Relaxed point defects in PtSi64 (R-3m)

Each is one defect in a periodic cell, named by the atoms that it adds and removes. Nearby atoms may have rearranged, and its site needn't be the most stable one. Unless it was free, the lattice is the bulk crystal's, which may come from another functional.

Al in place of one Si atom (AlPtSi63, charge +1), loosely relaxed in r2SCAN:
65
Lattice="7.7282 4.4619 6.3065 -7.7282 4.4619 6.3065 0 -8.9238 6.3065" pbc="T T T"
Si -0.018 -2.254 2.82
Si -1.942 1.136 2.788
Si 1.955 1.151 2.823
Si 0.002 0.008 3.536
Si -0.108 -6.546 5.815
Al -5.69 3.091 5.796
Si -1.93 -3.356 5.922
Si 1.964 -3.342 5.912
Si -3.833 0.004 5.92
Si 0.017 0.001 5.899
Si 3.88 0.032 5.918
Si 5.731 3.242 5.868
Si -1.883 3.341 5.917
Si 1.932 3.351 5.934
Pt -7.608 4.477 6.33
Si -1.905 -1.117 6.707
Si 1.949 -1.108 6.687
Si 0.024 2.226 6.698
Si 0.032 -4.394 6.77
Si -3.732 2.216 6.801
Si 3.821 2.243 6.76
Si -3.842 -4.467 9.026
Si 3.87 -4.466 9.042
Si -5.783 -1.095 9.045
Si 1.938 -1.104 9.045
Si 5.794 -1.082 9.013
Si -1.926 5.581 9.037
Si 1.948 5.582 9.001
Si 0.008 -4.462 9.117
Si -1.922 -1.107 9.066
Si -3.835 2.236 9.13
Si 0.01 2.23 9.059
Si 3.875 2.251 9.112
Si -3.865 -2.236 9.807
Si 3.877 -2.226 9.797
Si 0.021 4.477 9.8
Si -1.938 -5.568 9.872
Si 1.954 -5.544 9.899
Si 0.009 -2.212 9.856
Si -5.789 1.119 9.862
Si -1.91 1.117 9.882
Si 1.939 1.121 9.857
Si 5.79 1.111 9.888
Si -3.836 4.481 9.872
Si 3.855 4.49 9.868
Si -3.824 -2.221 12.162
Si -0.006 -2.202 12.213
Si 3.831 -2.238 12.153
Si -1.904 1.129 12.224
Si 1.952 1.109 12.215
Si 0.047 4.428 12.15
Si -1.916 -3.355 12.993
Si 1.914 -3.344 12.969
Si -3.84 0.002 12.994
Si 0.007 0.02 13.016
Si 3.89 -0.011 12.992
Si 1.969 3.348 12.995
Si -1.914 3.369 12.969
Si 5.723 -3.278 13.055
Si -5.772 -3.082 13.121
Si -0.134 6.561 13.11
Si -0.001 0.014 15.365
Si 1.951 -1.111 16.037
Si -1.935 -1.125 16.129
Si -0.01 2.276 16.087

Al in place of one Si atom (AlPt2Si127, charge -1), loosely relaxed in r2SCAN:
130
Lattice="7.7282 -4.4619 12.6129 -7.7282 -4.4619 12.6129 0 -8.9238 -12.6129" pbc="T T T"
Si -0.003 -8.922 -9.124
Si 0.004 -8.927 -6.75
Si -1.921 -10.044 -5.935
Si 1.926 -10.037 -5.938
Si 0.009 -6.7 -5.934
Si -1.921 -10.035 -3.569
Si 1.926 -10.037 -3.575
Si 0.002 -6.705 -3.568
Si -3.862 -11.15 -2.81
Si 3.865 -11.156 -2.819
Si 0 -11.146 -2.755
Si 1.924 -7.813 -2.755
Si -0.002 -4.465 -2.81
Si -1.914 -7.818 -2.729
Si -3.811 -11.127 -0.458
Si 3.825 -11.132 -0.467
Si 0.004 -4.519 -0.458
Si 0.004 -11.145 -0.393
Si -1.922 -7.814 -0.379
Si 1.924 -7.817 -0.393
Si -1.923 -12.27 0.373
Si 1.929 -12.276 0.365
Si -5.686 -12.18 0.414
Si 5.679 -12.208 0.419
Si -3.867 -8.918 0.377
Si -0.008 -8.919 0.424
Si 3.868 -8.918 0.367
Si -1.937 -5.577 0.376
Si 1.937 -5.584 0.373
Si -0.027 -2.371 0.417
Si -1.939 -12.274 2.73
Si 1.936 -12.263 2.712
Si -3.876 -8.929 2.734
Si 3.86 -8.933 2.713
Si -1.934 -5.564 2.733
Si 1.933 -5.569 2.729
Si 5.763 -12.253 2.768
Si -5.77 -12.249 2.766
Si -0.007 -8.919 2.786
Si -0.006 -2.266 2.768
Si 0.002 -13.375 3.508
Si -1.97 -10.057 3.529
Si 1.948 -10.049 3.478
Si -3.869 -6.69 3.503
Si -0.002 -6.65 3.527
Si 3.859 -6.7 3.507
Si -3.859 -13.374 3.561
Si 3.846 -13.368 3.565
Si -5.796 -10.03 3.564
Si 5.773 -10.034 3.565
Si -1.941 -3.351 3.565
Si 1.925 -3.356 3.562
Si -3.863 -13.39 5.918
Si 0.002 -13.405 5.867
Si 3.884 -13.396 5.924
Si -2.063 -10.136 5.889
Al 2.092 -10.134 5.891
Si 5.815 -10.053 5.926
Si -5.806 -10.034 5.92
Si -3.887 -6.679 5.858
Si 3.883 -6.685 5.866
Si 0.024 -6.532 5.885
Si -1.942 -3.342 5.921
Si 1.935 -3.348 5.919
Pt -0.015 -8.914 6.077
Si -1.922 -14.502 6.674
Si 1.934 -14.493 6.68
Si -0.075 -11.262 6.74
Si -3.932 -11.18 6.748
Si -5.799 -7.799 6.681
Si -2.02 -7.76 6.726
Si 5.792 -7.814 6.68
Si 1.989 -7.69 6.739
Si -3.873 -4.463 6.682
Si 3.869 -4.472 6.675
Si -0.014 -4.394 6.749
Si 3.977 -11.221 6.797
Si -1.928 -14.489 9.033
Si 1.934 -14.486 9.037
Si -5.788 -7.812 9.038
Si 5.785 -7.818 9.037
Si -3.856 -4.467 9.039
Si 3.855 -4.473 9.034
Si -3.865 -11.155 9.102
Si -0.014 -11.18 9.071
Si 3.89 -11.169 9.128
Si -1.956 -7.796 9.067
Si 1.948 -7.783 9.071
Si -0.001 -4.462 9.103
Si 0.002 -15.578 9.83
Si -0.003 -8.921 9.805
Si -5.77 -5.591 9.831
Si 5.764 -5.599 9.833
Si -1.93 -12.275 9.873
Si 1.925 -12.268 9.864
Si -3.87 -8.914 9.865
Si 3.86 -8.918 9.863
Si -1.943 -5.578 9.865
Si 1.937 -5.577 9.873
Si 0.021 -15.474 12.181
Si -1.939 -12.262 12.221
Si 1.929 -12.265 12.222
Si -3.864 -8.924 12.221
Si -0.004 -8.921 12.176
Si 3.858 -8.924 12.222
Si 5.68 -5.665 12.185
Si -5.684 -5.637 12.179
Si -1.932 -5.578 12.222
Si 1.92 -5.576 12.222
Pt 7.726 -4.461 12.605
Si -1.93 -10.031 12.995
Si 1.919 -10.031 12.989
Si -0.007 -6.698 12.996
Si -0.009 -13.326 13.061
Si -3.828 -6.714 13.061
Si 3.805 -6.718 13.061
Si -0.011 -13.383 15.414
Si -1.932 -10.035 15.36
Si 1.921 -10.033 15.353
Si -3.867 -6.692 15.415
Si -0.005 -6.694 15.361
Si 3.855 -6.686 15.414
Si -0.005 -11.142 16.173
Si -1.929 -7.81 16.177
Si 1.917 -7.81 16.173
Si -0.006 -11.146 18.537
Si -1.93 -7.811 18.541
Si 1.92 -7.807 18.536
Si -0.005 -8.921 19.35
Si -0.004 -8.922 21.724

Al in place of one Si atom (AlPt2Si127, atomic moments summing to 0.4 μB), loosely relaxed in r2SCAN:
130
Lattice="7.7282 -4.4619 12.6129 -7.7282 -4.4619 12.6129 0 -8.9238 -12.6129" pbc="T T T"
Si 0.005 -8.931 -9.119
Si 0.017 -8.937 -6.746
Si -1.909 -10.048 -5.93
Si 1.94 -10.045 -5.932
Si 0.009 -6.713 -5.927
Si -1.919 -10.038 -3.566
Si 1.931 -10.039 -3.572
Si -0.001 -6.711 -3.563
Si -3.858 -11.155 -2.805
Si 3.869 -11.159 -2.819
Si 0.003 -11.147 -2.755
Si 1.924 -7.816 -2.753
Si -0.002 -4.472 -2.803
Si -1.923 -7.819 -2.731
Si -3.81 -11.133 -0.454
Si 3.831 -11.14 -0.467
Si 0.004 -4.527 -0.453
Si 0.005 -11.152 -0.393
Si -1.928 -7.818 -0.382
Si 1.926 -7.822 -0.392
Pt 0.002 -0.005 -0.002
Si -1.921 -12.271 0.378
Si 1.933 -12.281 0.361
Si -5.685 -12.184 0.419
Si 5.687 -12.209 0.421
Si -3.87 -8.923 0.378
Si -0.011 -8.922 0.413
Si 3.866 -8.928 0.368
Si -1.938 -5.583 0.377
Si 1.936 -5.591 0.377
Si -0.021 -2.379 0.422
Si -1.936 -12.277 2.735
Si 1.946 -12.282 2.702
Si -3.876 -8.935 2.735
Si 3.874 -8.941 2.71
Si -1.935 -5.573 2.734
Si 1.932 -5.576 2.734
Si -5.765 -12.256 2.77
Si 5.771 -12.263 2.769
Si -0.007 -8.926 2.767
Si -0.001 -2.273 2.773
Si 1.945 -10.058 3.431
Si 0.008 -13.379 3.503
Si -1.958 -10.055 3.518
Si -3.866 -6.698 3.506
Si -0.003 -6.669 3.517
Si 3.857 -6.711 3.505
Si -3.854 -13.378 3.567
Si 3.855 -13.378 3.564
Si -5.794 -10.038 3.568
Si 5.78 -10.045 3.565
Si -1.935 -3.359 3.568
Si 1.929 -3.364 3.569
Al 2.08 -10.179 5.819
Si -3.85 -13.383 5.923
Si 0.036 -13.422 5.858
Si 3.897 -13.404 5.922
Si -2.05 -10.116 5.87
Si 5.819 -10.063 5.923
Si -5.811 -10.038 5.924
Si -3.887 -6.683 5.861
Si 3.91 -6.71 5.86
Si 0.001 -6.554 5.869
Si 1.934 -3.363 5.925
Si -1.943 -3.344 5.923
Pt 0.086 -8.965 6.365
Si -1.911 -14.497 6.681
Si 1.958 -14.507 6.687
Si -5.796 -7.807 6.69
Si -2.007 -7.754 6.744
Si 5.811 -7.831 6.688
Si -3.868 -4.466 6.692
Si 3.867 -4.485 6.684
Si -0.19 -11.301 6.79
Si -3.931 -11.167 6.756
Si 3.966 -11.224 6.792
Si 1.962 -7.568 6.787
Si -0.023 -4.403 6.756
Si -1.924 -14.49 9.038
Si 1.937 -14.495 9.041
Si -5.793 -7.815 9.045
Si 5.789 -7.822 9.043
Si -3.858 -4.471 9.046
Si 3.859 -4.479 9.042
Si -3.867 -11.153 9.108
Si -0.028 -11.189 9.116
Si 3.878 -11.171 9.124
Si -1.96 -7.795 9.093
Si 1.946 -7.773 9.113
Si -0.002 -4.467 9.109
Si 0.004 -15.582 9.836
Si -0.009 -8.921 9.83
Si -5.769 -5.596 9.84
Si 5.769 -5.603 9.839
Si -1.946 -12.285 9.895
Si 1.925 -12.281 9.868
Si -3.88 -8.917 9.875
Si 3.866 -8.922 9.865
Si -1.945 -5.572 9.879
Si 1.938 -5.565 9.895
Si 0.022 -15.478 12.187
Si -1.942 -12.266 12.239
Si 1.926 -12.269 12.228
Si -3.864 -8.926 12.232
Si -0.005 -8.927 12.198
Si 3.856 -8.929 12.226
Si 5.687 -5.673 12.19
Si -5.683 -5.648 12.187
Si -1.931 -5.582 12.236
Si 1.921 -5.582 12.237
Si -1.933 -10.034 13.006
Si 1.921 -10.038 12.998
Si -0.007 -6.702 13.007
Si -0.009 -13.331 13.066
Si -3.826 -6.718 13.071
Si 3.811 -6.722 13.065
Si -0.006 -13.389 15.418
Si -1.933 -10.04 15.37
Si 1.925 -10.041 15.361
Si -3.864 -6.696 15.424
Si -0.002 -6.701 15.371
Si 3.86 -6.697 15.417
Si -0.004 -11.147 16.174
Si -1.927 -7.814 16.184
Si 1.921 -7.817 16.176
Si 0.003 -11.147 18.536
Si -1.929 -7.814 18.546
Si 1.921 -7.82 18.537
Si -0.005 -8.924 19.357
Si 0 -8.926 21.729

One interstitial H atom (HPtSi64), relaxed in r2SCAN with the lattice free:
66
Lattice="7.7584 4.4646 6.3512 -7.7232 4.4565 6.3139 0.0106 -8.9006 6.318" pbc="T T T"
Si 1.954 1.138 2.795
Si -1.934 1.169 2.838
Si 0.054 -2.237 2.865
Si 0.016 0.025 3.563
Si 5.695 2.874 5.675
Si 0.034 -6.593 5.899
Si -1.923 -3.333 5.928
Si -3.854 0.02 5.937
Si 0.015 0.013 5.934
Si -5.685 3.363 5.886
Si 1.896 3.376 5.944
Si 1.966 -3.325 5.964
Si 3.855 0.025 5.962
Si -1.911 3.359 5.951
Pt 7.421 4.244 6.336
Si -1.919 -1.097 6.719
Si 1.943 -1.103 6.732
Si 0.002 2.237 6.739
Si 0.029 -4.398 6.754
Si -3.815 2.24 6.765
Si 3.761 2.24 6.781
Si -1.921 5.584 9.041
Si -3.844 -4.438 9.066
Si 0.011 -4.428 9.118
Si 3.846 -4.406 9.053
Si -5.774 -1.091 9.073
Si -1.908 -1.086 9.09
Si 1.954 -1.077 9.099
Si 5.832 -1.084 9.103
Si -3.843 2.257 9.129
Si 0.03 2.26 9.105
Si 3.901 2.268 9.134
Si 1.965 5.589 9.099
Si -1.926 -5.521 9.925
Si 1.949 -5.535 9.895
Si -3.846 -2.207 9.856
Si 0.025 -2.192 9.894
Si 3.892 -2.193 9.869
Si -5.75 1.113 9.935
Si -1.9 1.143 9.896
Si 1.965 1.148 9.905
Si 5.836 1.135 9.911
Si -3.838 4.493 9.906
Si 0.023 4.497 9.88
Si 3.894 4.495 9.923
H -1.655 5.886 11.727
Si -3.828 -2.199 12.218
Si 3.86 -2.222 12.232
Si 0.014 -2.185 12.261
Si -1.899 1.148 12.264
Si 1.983 1.114 12.27
Si 0.065 4.411 12.252
Si -1.909 -3.327 13.018
Si -3.837 0.026 13.024
Si -5.747 -3.288 13.072
Si 1.931 -3.311 13.054
Si 0.038 0.041 13.058
Si 3.913 -0.001 13.052
Si 1.997 3.332 13.06
Si -1.914 3.378 13.055
Si 5.811 -3.048 13.188
Si 0.333 6.511 13.225
Si 0.037 0.038 15.427
Si -1.956 -1.073 16.042
Si 1.985 -1.086 16.193
Si 0.046 2.276 16.202

One interstitial He atom (HePtSi64), relaxed in r2SCAN with the lattice free:
66
Lattice="7.7381 4.4676 6.3161 -7.7342 4.4667 6.312 0.0011 -8.9314 6.312" pbc="T T T"
Si 0.033 -2.285 2.789
Si 1.958 1.128 2.771
Si -1.96 1.167 2.789
Si 0.008 0.002 3.509
Si 5.665 3.268 5.831
Si -0.002 -6.561 5.887
Si -1.939 -3.353 5.929
Si 1.935 -3.35 5.932
Si -3.871 -0.006 5.929
Si 0 -0.003 5.88
Si 3.859 -0.009 5.925
Si -5.681 3.275 5.887
Si -1.932 3.347 5.932
Si 1.924 3.343 5.925
Si -1.928 -1.116 6.688
Si 1.923 -1.117 6.692
Si -0.003 2.22 6.692
Si -0.001 -4.414 6.765
Si -3.821 2.202 6.765
Si 3.809 2.197 6.758
He 5.809 3.351 8.246
Si -3.865 -4.472 9.046
Si 3.852 -4.473 9.04
Si -5.803 -1.115 9.046
Si -1.945 5.568 9.04
Si 0.001 -4.462 9.12
Si -1.927 -1.115 9.055
Si 1.923 -1.119 9.058
Si 5.802 -1.112 9.051
Si -3.861 2.228 9.12
Si -0.006 2.221 9.058
Si 3.834 2.211 9.134
Si 1.94 5.576 9.051
Si -3.869 -2.236 9.811
Si 3.866 -2.237 9.813
Si -0.002 4.462 9.813
Si -1.945 -5.56 9.888
Si 1.94 -5.583 9.877
Si -0.001 -2.224 9.876
Si -5.785 1.092 9.888
Si -1.925 1.107 9.876
Si 1.905 1.097 9.883
Si 5.805 1.098 9.888
Si -3.863 4.468 9.877
Si 3.856 4.475 9.888
Si -3.838 -2.218 12.168
Si -0.001 -2.226 12.242
Si 3.827 -2.213 12.169
Si -1.926 1.108 12.242
Si 1.922 1.107 12.247
Si 0 4.417 12.169
Si -1.935 -3.352 12.997
Si 1.931 -3.353 13.002
Si -5.706 -3.297 13.04
Si 5.7 -3.262 13.046
Si -3.868 -0.004 12.997
Si 3.863 -0.002 13.002
Si -1.936 3.345 13.002
Si 1.932 3.343 13.002
Si 0.027 6.563 13.046
Si -0.001 -0.003 13.059
Si 0.003 -0.001 15.433
Si -1.968 -1.139 16.119
Si 1.965 -1.136 16.158
Si 0.001 2.265 16.158
Pt -0.028 -0.019 18.838

One interstitial Fe atom (FePtSi64, net moment 2 μB), relaxed in r2SCAN with the lattice free:
66
Lattice="7.7244 4.4672 6.306 -7.7215 4.4636 6.3049 -0.0016 -8.9293 6.3043" pbc="T T T"
Pt -0.059 -0.027 0.235
Si -0.025 -2.265 2.75
Si 1.954 1.143 2.772
Si -1.978 1.155 2.788
Si -0.013 0.001 3.482
Si -0.003 -6.593 5.882
Si -1.94 -3.344 5.916
Si 1.912 -3.34 5.911
Si -3.864 0.009 5.921
Si -0.012 0.011 5.858
Si 3.828 0.001 5.944
Si -5.714 3.309 5.87
Si -1.948 3.354 5.927
Si 1.915 3.354 5.911
Si 5.637 3.384 5.855
Si -0.01 -4.427 6.746
Si -1.928 -1.109 6.677
Si 1.896 -1.114 6.685
Si -3.849 2.222 6.749
Si -0.014 2.23 6.675
Si 3.808 2.225 6.745
Si -3.873 -4.459 9.036
Si 3.831 -4.46 9.029
Si -1.933 -1.105 9.04
Si 1.911 -1.097 9.047
Si 5.785 -1.094 9.04
Si -0.019 2.229 9.038
Si -1.953 5.598 9.03
Si 1.924 5.598 9.044
Si -0.016 -4.451 9.1
Si -5.808 -1.099 9.053
Si -3.868 2.242 9.105
Si 3.854 2.247 9.096
Si -3.869 -2.223 9.801
Si 3.85 -2.221 9.793
Si -0.006 4.463 9.793
Si -1.957 -5.556 9.876
Si 1.92 -5.565 9.86
Si -0.011 -2.213 9.86
Si -5.809 1.122 9.86
Si -1.935 1.115 9.851
Si 1.912 1.129 9.851
Si 5.779 1.117 9.867
Si -3.863 4.476 9.876
Si 3.837 4.483 9.87
Fe -1.903 5.581 11.477
Si 3.788 -2.187 12.145
Si 0.029 4.37 12.146
Si -3.829 -2.186 12.155
Si -0.01 -2.211 12.226
Si -1.935 1.122 12.211
Si 1.908 1.116 12.216
Si -5.672 -3.299 13.02
Si -1.94 -3.34 12.981
Si 1.912 -3.344 12.989
Si 5.662 -3.206 13.046
Si -3.873 0.021 12.978
Si -0.015 0.011 13.034
Si 3.846 0.018 12.984
Si -1.937 3.34 12.99
Si 1.949 3.336 13.003
Si -0.005 6.538 12.998
Si -0.009 0.012 15.404
Si -1.97 -1.104 16.118
Si 1.94 -1.112 16.136
Si -0.012 2.265 16.143

One interstitial Ni atom (NiPtSi64), relaxed in r2SCAN with the lattice free:
66
Lattice="7.7433 4.4615 6.3228 -7.7456 4.4629 6.3247 0 -8.9141 6.3165" pbc="T T T"
Si -0.003 -2.254 2.793
Si -1.954 1.129 2.759
Si 1.952 1.151 2.794
Si 0 0.009 3.512
Si -0.056 -6.54 5.854
Si -1.937 -3.342 5.938
Si 1.949 -3.343 5.935
Si -3.859 -0.014 5.905
Si 0.003 0.008 5.885
Si 3.874 0.006 5.916
Si -5.704 3.214 5.873
Si -1.895 3.33 5.907
Si 5.702 3.272 5.907
Si 1.921 3.347 5.951
Ni -3.859 4.456 6.5
Si -1.92 -1.106 6.688
Si 1.936 -1.104 6.689
Si 0 2.221 6.73
Si 0.008 -4.404 6.759
Si -3.815 2.156 6.794
Si 3.821 2.211 6.766
Si 5.805 -1.094 9.045
Si 1.942 5.572 9.045
Si -3.862 -4.461 9.069
Si 0.007 -4.455 9.112
Si 3.867 -4.462 9.077
Si -5.806 -1.097 9.053
Si -1.93 -1.099 9.053
Si 1.933 -1.103 9.058
Si -3.868 2.219 9.145
Si -0.002 2.225 9.093
Si 3.872 2.23 9.123
Si -1.929 5.58 9.076
Si -3.867 -2.213 9.815
Si 3.873 -2.219 9.824
Si 0.008 4.466 9.841
Si -1.93 -5.569 9.87
Si 1.942 -5.554 9.912
Si -0.001 -2.212 9.856
Si -5.811 1.109 9.9
Si -1.927 1.11 9.905
Si 1.931 1.114 9.89
Si 5.807 1.111 9.901
Si -3.867 4.474 9.873
Si 3.867 4.472 9.87
Si -3.815 -2.176 12.166
Si 0.02 -2.2 12.217
Si 3.833 -2.205 12.183
Si 0.008 4.427 12.196
Si -1.927 1.117 12.269
Si 1.935 1.113 12.259
Pt -7.673 -4.443 12.559
Si -1.871 -3.305 13.035
Si 1.932 -3.334 13.006
Si 5.705 -3.282 13.046
Si -3.862 0.007 13.043
Si 3.874 0.003 13.03
Si -1.937 3.358 13.01
Si 1.944 3.351 13.016
Si -5.737 -3.177 13.09
Si 0.002 0.009 13.067
Si -0.04 6.574 13.091
Si 0.002 0.003 15.442
Si -0.007 2.273 16.149
Si -1.958 -1.118 16.191
Si 1.96 -1.133 16.162

One interstitial Zn atom (PtSi64Zn), relaxed in r2SCAN with the lattice free:
66
Lattice="7.7587 4.4476 6.3338 -7.7401 4.4636 6.2999 0.0231 -8.9314 6.3311" pbc="T T T"
Si -1.947 1.139 2.785
Si 1.965 1.14 2.782
Si 0.085 -2.268 2.851
Si 0.016 0.01 3.521
Si -5.575 3.417 5.822
Si 5.535 3.45 5.832
Si 0.031 -6.61 5.894
Si -3.857 0.01 5.924
Si 0.019 0.008 5.897
Si 3.859 -0.011 5.935
Si -1.913 3.36 5.933
Si 1.851 3.409 5.897
Si 1.964 -3.354 5.97
Si -1.917 -3.327 5.968
Si -1.913 -1.091 6.705
Si 1.931 -1.119 6.726
Si -0.005 2.229 6.707
Si 3.709 2.251 6.747
Si 0.015 -4.43 6.767
Si -3.8 2.226 6.757
Zn 5.905 1.297 7.328
Si -3.823 -4.458 9.045
Si 0.017 -4.456 9.122
Si 3.885 -4.462 9.059
Si -5.778 -1.11 9.064
Si -1.904 -1.105 9.068
Si 1.951 -1.112 9.088
Si 5.841 -1.129 9.091
Si -3.849 2.239 9.12
Si 0.028 2.233 9.073
Si 3.875 2.24 9.138
Si -1.93 5.579 9.066
Si 1.967 5.582 9.067
Si -3.84 -2.229 9.834
Si 3.891 -2.234 9.85
Si 0.023 4.474 9.828
Si -1.915 -5.571 9.903
Si 1.962 -5.563 9.878
Si 0.02 -2.219 9.888
Si -5.749 1.087 9.929
Si -1.902 1.119 9.863
Si 1.941 1.107 9.898
Si 5.843 1.101 9.926
Si -3.855 4.479 9.873
Si 3.887 4.48 9.9
Si -3.809 -2.211 12.197
Si 3.871 -2.194 12.208
Si -1.9 1.065 12.22
Si 0.068 4.373 12.186
Si 0.024 -2.218 12.256
Si 1.964 1.099 12.259
Pt -0.053 8.732 12.604
Si -1.903 -3.344 13.034
Si 1.96 -3.318 13.037
Si -3.847 0 13.012
Si 3.904 0.009 13.027
Si -1.921 3.294 13.009
Si 1.992 3.314 13.037
Si -5.723 -3.256 13.058
Si 5.754 -3.248 13.099
Si 0.032 -0.002 13.066
Si 0.419 6.503 13.138
Si 0.03 -0.004 15.443
Si -1.949 -1.12 16.139
Si 2.011 -1.118 16.148
Si 0.045 2.246 16.178

One interstitial N atom (NPtSi64), relaxed in r2SCAN with the lattice free:
66
Lattice="7.7547 4.5529 6.3916 -7.6712 4.4756 6.3441 -0.0252 -8.9142 6.287" pbc="T T T"
Si -1.94 1.202 2.845
Si 1.961 1.168 2.811
Si 0.061 -2.195 2.978
Si 0.014 0.079 3.596
Si -0.018 -6.484 5.821
Si 5.965 2.862 5.792
Si -1.948 -3.313 5.896
Si 3.83 0.029 5.95
Si -3.892 0.057 5.911
Si -0.018 0.05 5.944
Si -5.585 3.434 5.887
Si 1.968 -3.296 5.99
Si -1.844 3.406 5.967
Si 1.997 3.402 5.964
Si -1.964 -1.074 6.697
Si 1.909 -1.058 6.737
Si 0.069 2.262 6.724
Si 0.004 -4.343 6.752
Si -3.74 2.273 6.761
Si 3.904 2.265 6.756
Si -3.864 -4.431 9.048
Si -5.794 -1.048 9.032
Si -1.89 5.593 9.035
Si 0.005 -4.407 9.116
Si 3.879 -4.424 9.115
Si -1.928 -1.087 9.067
Si 1.952 -1.049 9.103
Si 5.799 -1.034 9.075
Si 0.047 2.221 9.063
Si -3.812 2.273 9.133
Si 3.918 2.329 9.124
Si 1.963 5.642 9.134
Si -3.881 -2.189 9.824
Si 0.027 4.439 9.787
Si -1.938 -5.5 9.91
Si 1.943 -5.519 9.894
Si 0.015 -2.166 9.887
Si 3.883 -2.169 9.876
Si -1.89 1.132 9.891
Si 1.988 1.187 9.908
Si 5.83 1.193 9.914
Si -3.797 4.508 9.924
Si 3.897 4.564 9.935
Si -5.698 1.126 9.989
Si -0.185 4.364 12.111
Si -3.868 -2.169 12.195
Si 3.771 -2.083 12.237
Si 0.003 -2.15 12.255
Si -1.923 1.071 12.262
Si 1.929 1.285 12.279
N -0.627 5.988 12.504
Pt 7.412 -4.329 12.712
Si -1.94 -3.284 12.987
Si 1.912 -3.282 13.053
Si -5.753 -3.244 13.084
Si -3.826 0.003 13.097
Si 0.051 0.078 13.07
Si 3.858 0.149 13.071
Si -1.993 3.258 13.057
Si 1.874 3.56 13.052
Si 5.726 -2.836 13.215
Si 0.456 6.929 13.442
Si 0.049 0.095 15.447
Si -1.863 -1.116 16.136
Si 1.977 -1.035 16.21
Si 0.054 2.361 16.204

One interstitial Cu atom (CuPtSi64), relaxed in r2SCAN with the lattice free:
66
Lattice="7.7403 4.4654 6.3311 -7.7253 4.4602 6.3164 0.003 -8.936 6.3311" pbc="T T T"
Si 0.02 -2.265 2.798
Si -1.964 1.145 2.794
Si 1.939 1.138 2.753
Si -0.005 0.002 3.504
Si -5.646 3.358 5.829
Si 5.551 3.451 5.825
Si 0.009 -6.581 5.887
Si -1.944 -3.343 5.904
Si 1.926 -3.347 5.939
Si -3.87 0.005 5.92
Si -0.01 0.006 5.878
Si 3.791 -0.031 5.905
Si -1.94 3.362 5.927
Si 1.877 3.375 5.886
Cu 5.814 1.162 6.31
Pt 7.666 4.369 6.31
Si -1.932 -1.112 6.683
Si 1.886 -1.125 6.734
Si -3.833 2.219 6.748
Si -0.019 2.226 6.683
Si -0.014 -4.416 6.753
Si 3.734 2.248 6.775
Si -3.858 -4.467 9.036
Si 3.841 -4.456 9.029
Si 0.003 2.229 9.047
Si 1.943 5.584 9.045
Si -0.017 -4.457 9.111
Si -5.8 -1.111 9.078
Si -1.93 -1.115 9.051
Si 1.919 -1.105 9.097
Si 5.797 -1.119 9.073
Si -3.875 2.232 9.103
Si 3.852 2.245 9.129
Si -1.948 5.586 9.069
Si -3.862 -2.237 9.825
Si 3.86 -2.234 9.834
Si -1.927 1.115 9.84
Si 0.008 4.465 9.808
Si -1.949 -5.569 9.9
Si 1.928 -5.573 9.859
Si -0.011 -2.223 9.886
Si -5.79 1.104 9.908
Si 1.919 1.123 9.89
Si 5.801 1.112 9.867
Si -3.878 4.467 9.863
Si 3.854 4.481 9.892
Si -3.828 -2.214 12.184
Si 3.828 -2.204 12.189
Si -1.928 1.076 12.202
Si 0.069 4.364 12.161
Si -0.008 -2.223 12.254
Si 1.927 1.103 12.254
Si -5.714 -3.277 13.049
Si -1.934 -3.349 13.033
Si 1.929 -3.343 13.017
Si -3.872 0.001 12.997
Si 3.871 0.007 13.009
Si -1.933 3.273 13.031
Si 5.72 -3.205 13.108
Si 0 0 13.058
Si 1.974 3.319 13.051
Si 0.203 6.539 13.111
Si -0.006 0.003 15.432
Si -1.982 -1.11 16.139
Si 1.963 -1.123 16.142
Si 0.006 2.254 16.184

One interstitial C atom (CPtSi64), relaxed in r2SCAN with the lattice free:
66
Lattice="7.8427 4.5342 6.4484 -7.6683 4.4164 6.318 -0.0147 -8.845 6.3086" pbc="T T T"
Si -0.022 -2.229 2.799
Si -1.926 1.105 2.784
Si 2.04 1.093 2.902
Si 0.028 0.013 3.562
Si -5.878 2.682 5.487
Si -0.109 -6.565 5.813
Si -4.001 0.029 5.794
Si -1.967 -3.273 5.925
Si 1.938 -3.28 5.937
Si -0.004 0.036 5.941
Si 1.969 3.345 5.933
Si 5.769 3.398 5.994
Si -1.754 3.49 6.002
Si 3.918 0.089 6.098
C -4.543 1.724 6.094
Si 0.001 -4.386 6.739
Si -2.003 -0.993 6.699
Si 1.946 -1.053 6.754
Si 0.069 2.249 6.772
Si 3.869 2.301 6.829
Si -3.738 2.979 7.098
Si -5.754 -1.09 9.049
Si 2.051 5.53 9.02
Si -3.863 -4.441 9.067
Si -0.008 -4.412 9.113
Si 3.882 -4.367 9.116
Si -1.927 -1.07 9.08
Si 1.97 -1.056 9.122
Si 5.864 -1.011 9.141
Si 0.084 2.255 9.144
Si -1.818 5.604 9.149
Si 3.95 2.269 9.167
Si -3.741 2.337 9.327
Si -1.945 -5.524 9.934
Si 1.951 -5.501 9.88
Si -3.847 -2.214 9.885
Si 0.024 -2.165 9.883
Si 3.927 -2.139 9.908
Si -5.717 1.133 9.877
Si -1.839 1.134 9.944
Si 0.115 4.489 9.912
Si 3.974 4.472 9.914
Si 2.014 1.16 9.953
Si 5.882 1.191 10.002
Si -3.709 4.525 10.118
Si -3.722 -2.197 12.262
Si 0.141 -2.082 12.25
Si 3.947 -2.125 12.278
Si -1.863 1.146 12.293
Si 2.018 1.17 12.326
Si 0.105 4.466 12.293
Pt -7.212 -4.393 12.581
Si 2.022 -3.279 12.991
Si -1.728 -3.156 13.07
Si -3.807 0.026 13.065
Si 0.08 0.1 13.081
Si 3.969 0.091 13.138
Si -1.829 3.371 13.108
Si 2.038 3.37 13.122
Si 5.862 -3.191 13.161
Si -0.061 6.65 13.212
Si -5.091 -3.804 13.298
Si 0.062 0.11 15.432
Si 1.988 -1.079 16.018
Si -1.849 -1.024 16.25
Si 0.127 2.339 16.237
